Relaxed surfaces of GaInAsP (I212121)

Miller indices refer to the conventional cell with roughly a = 5.7 Å, b = 5.8 Å, c = 11.6 Å. A slab's termination, or an adsorbate's site, needn't be the most stable one. Unless it was free, the lattice is the bulk crystal's, which may come from another functional.

A (110) slab (6 As, 6 Ga, 6 In and 6 P atoms), relaxed in r2SCAN+rVV10 with the first 8 atoms held:
24
Lattice="7.032 0 0 -2.2965 6.6464 0 0 0 24.7585" pbc="T T F"
P 1.836 2.576 11.25
In 1.725 0.019 11.357
Ga 4.077 3.353 11.357
P 4.079 5.725 11.464
As 5.224 2.397 13.287
In 0.637 3.296 13.397
Ga 3.02 6.608 13.397
As 0.688 5.901 13.508
P 4.081 5.993 7.008
P 1.54 2.492 7.203
In 3.793 3.567 7.639
Ga 1.374 0.219 7.697
As 0.582 5.715 9.186
Ga 0.678 3.266 9.269
In 3.031 6.611 9.276
As 5.375 2.56 9.432
P 4.236 5.865 15.298
P 1.739 2.384 15.528
In 4.137 3.316 15.529
Ga -0.552 6.639 15.526
In 4.985 0.203 17.031
Ga 0.293 3.485 16.982
As 0.39 5.803 17.65
As 5.253 2.645 17.851

A (012) slab (12 As, 12 Ga, 12 In and 12 P atoms), relaxed in r2SCAN+rVV10:
48
Lattice="5.7671 0 0 0 16.2652 0 0 0 24.7182" pbc="T T F"
As 4.401 12.174 6.947
As 4.055 4.035 7.005
P 4.326 16.144 7.001
P 4.227 8.331 7.216
In 5.507 1.994 7.696
In 5.398 6.156 7.699
Ga 5.408 14.225 7.715
Ga 5.5 10.188 7.783
In 2.982 0.036 9.187
Ga 3.024 4.044 9.246
Ga 2.95 8.201 9.193
In 3.004 12.17 9.201
As 1.685 6.108 9.292
P 1.523 10.093 9.258
P 1.574 2.161 9.437
As 1.399 14.227 9.361
P 4.423 4 11.2
As 4.565 0.03 11.299
Ga 0.1 2.106 11.331
As 4.238 8.159 11.304
In 0.11 6.114 11.409
In 0.07 10.232 11.383
P 4.399 12.349 11.383
Ga 0.094 14.224 11.446
In 2.954 0.017 13.335
In 2.994 4.135 13.309
Ga 2.978 12.291 13.272
P 1.515 14.165 13.335
As 1.355 2.09 13.414
Ga 2.983 8.143 13.387
As 1.682 10.219 13.419
P 1.539 6.249 13.518
P 4.457 8.088 15.281
As 4.569 4.141 15.426
As 4.282 12.287 15.357
P 4.407 0.156 15.46
Ga 0.066 2.048 15.525
Ga 0.141 6.205 15.472
In 0.098 10.213 15.531
In 0.121 14.344 15.517
Ga 2.617 0.061 16.935
In 2.514 4.093 17.019
In 2.624 8.255 17.022
Ga 2.525 12.289 17.003
P 1.343 1.918 17.502
As 1.172 6.214 17.713
P 1.443 10.37 17.717
As 1.517 14.341 17.772

A (102) slab (12 As, 12 Ga, 12 In and 12 P atoms), relaxed in r2SCAN+rVV10:
48
Lattice="5.7741 0 0 0 16.2552 0 0 0 24.7197" pbc="T T F"
As 5.737 5.283 6.879
P 5.565 0.98 7.116
P 0.12 9.124 7.095
As 5.61 13.077 7.093
In 1.08 3.069 7.672
In 1.18 15.214 7.715
Ga 1.172 7.173 7.767
Ga 1.087 11.125 7.754
Ga 4.435 0.954 9.188
In 4.472 5.115 9.214
In 4.396 9.118 9.175
As 2.965 11.294 9.238
Ga 4.445 13.248 9.258
P 3.132 15.224 9.327
As 3.011 2.944 9.418
P 2.853 7.095 9.373
As 0.088 1.111 11.202
P 0.244 5.056 11.297
P 5.704 13.18 11.303
Ga 1.554 3.071 11.412
Ga 1.531 7.053 11.365
As 0.062 9.011 11.388
In 1.53 11.173 11.438
In 1.534 15.186 11.361
In 4.417 5.026 13.282
As 2.949 7.188 13.332
Ga 4.441 13.127 13.308
In 4.421 1.012 13.359
P 2.817 3.019 13.416
Ga 4.418 9.146 13.355
P 3.131 11.142 13.422
As 2.975 15.088 13.518
P 5.74 9.103 15.347
As 0.124 13.254 15.301
P 0.245 0.974 15.393
Ga 1.558 2.95 15.462
As 0.078 4.904 15.481
In 1.509 7.08 15.544
In 1.585 11.084 15.505
Ga 1.548 15.244 15.532
In 4.067 0.984 17.005
Ga 3.974 5.074 16.966
Ga 4.059 9.026 16.953
In 3.967 13.129 17.048
As 2.723 3.121 17.627
P 3.007 7.074 17.625
P 2.677 15.219 17.604
As 2.849 10.915 17.841

A (013) slab (16 As, 16 Ga, 16 In and 16 P atoms), relaxed in r2SCAN+rVV10:
64
Lattice="5.7671 0 0 0 20.7667 0 0 0 27.079" pbc="T T F"
As 5.176 17.405 7.516
P 1.028 2.612 7.726
P 4.397 13.195 7.915
Ga 2.011 4.679 8.34
Ga 5.703 15.1 8.277
As 4.26 8.724 8.416
In 2.183 0.557 8.574
In 5.516 11.019 8.698
As 1.088 18.813 8.81
In 0.198 6.723 9.003
P 4.159 4.766 9.33
In 3.168 17.246 9.302
Ga 5.461 2.808 9.672
P 1.742 15.156 9.69
Ga 3.107 13.248 9.906
As 4.295 0.671 10.208
As 1.829 11.188 10.282
Ga 3.165 9.096 10.616
Ga 5.722 19.481 10.909
P 1.552 7.399 11.137
In 2.849 5.248 11.477
P 4.356 17.702 11.491
As 1.151 3.19 11.72
In 0.143 15.643 11.686
As 4.344 13.585 12.002
In 2.793 1.236 12.312
In 0.253 11.595 12.391
P 4.488 9.538 12.587
P 1.394 19.902 12.745
Ga 0.168 7.729 13.013
Ga 2.856 18.084 13.272
As 4.584 5.671 13.372
As 1.7 16.003 13.707
Ga 5.74 3.589 13.806
Ga 3.051 13.945 14.066
P 4.278 1.772 14.334
P 1.604 12.136 14.492
In 3.136 10.079 14.688
In 5.677 20.437 14.767
As 1.461 8.089 15.077
In 3.026 6.031 15.393
As 4.035 18.484 15.359
P 1.473 3.971 15.588
In 5.733 16.426 15.602
P 4.436 14.275 15.942
Ga 2.838 2.193 16.17
Ga 0.282 12.578 16.463
As 4.712 10.486 16.797
As 1.411 0.236 16.871
Ga 0.223 8.426 17.173
P 4.626 6.517 17.388
Ga 2.578 18.865 17.407
P 1.275 16.907 17.749
In 0.284 4.428 17.777
In 3.081 14.95 18.076
As 3.971 2.861 18.269
In 2.632 10.655 18.381
In 5.066 0.35 18.505
As 1.376 12.95 18.663
Ga 4.894 16.995 18.738
Ga 2.82 6.574 18.802
P 1.513 8.479 19.164
P 3.911 19.062 19.353
As 2.292 4.269 19.563
